Computed properties of In2SnSe3 (P21/m)

This crystal was derived from In2ZrSe3 (P21/m; itself a constructed crystal) by replacing Zr by Sn.

We optimised the atoms and lattice with plane-wave r2SCAN+rVV10 in VASP, keeping the symmetry. For comparison we relaxed it with rev-vdW-DF2 (VASP).

Computing times, on virtual CPUs of a shared AMD EPYC server
Method | k-points | One run
r2SCAN+rVV10 (VASP) | 3×6×2 | 4.2 min on 2 CPUs
rev-vdW-DF2 (VASP) | 3×6×2 | 2.3 min on 2 CPUs
TPSS (VASP) | 3×6×2 | 6.5 min on 1 CPU
HSE06 (VASP) | 2×4×1 | 86 s on 16 CPUs
One run is the wall time to compute the 12-atom cell from scratch, at fixed geometry with those k-points, plus any analysis of its bands, orbitals and charges, which differs between methods.

The cell's proportions changed by 23% as it relaxed.

The crystal is monoclinic (P21/m). Its primitive cell in extended XYZ format, in Å:
12
Lattice="-0.478 7.131 0 0 0 4.1495 10.5587 0.6594 0" pbc="T T T"
Se 6.754 1.039 3.112
Se 3.326 6.752 1.037
Se 3.544 3.224 3.112
Se 6.537 4.566 1.037
Se -0.298 5.281 3.112
Se 10.379 2.51 1.037
Sn 8.668 3.526 3.112
Sn 1.413 4.264 1.037
In 1.789 0.707 3.112
In 8.292 7.083 1.037
In 4.918 5.672 3.112
In 5.163 2.118 1.037

In has 6 Se at 2.81 to 3.09 Å; Sn has 6 Se at 2.88 to 3.15 Å.

Method | Formation energy (eV/atom) | Volume per atom (Å³)
r2SCAN+rVV10 | −0.504 | 26.15
rev-vdW-DF2 | −0.448 | 26.61

It has no band gap in r2SCAN+rVV10. SCAN+rVV10 in the program VASP has no result, as its relaxation didn't settle in 14 steps.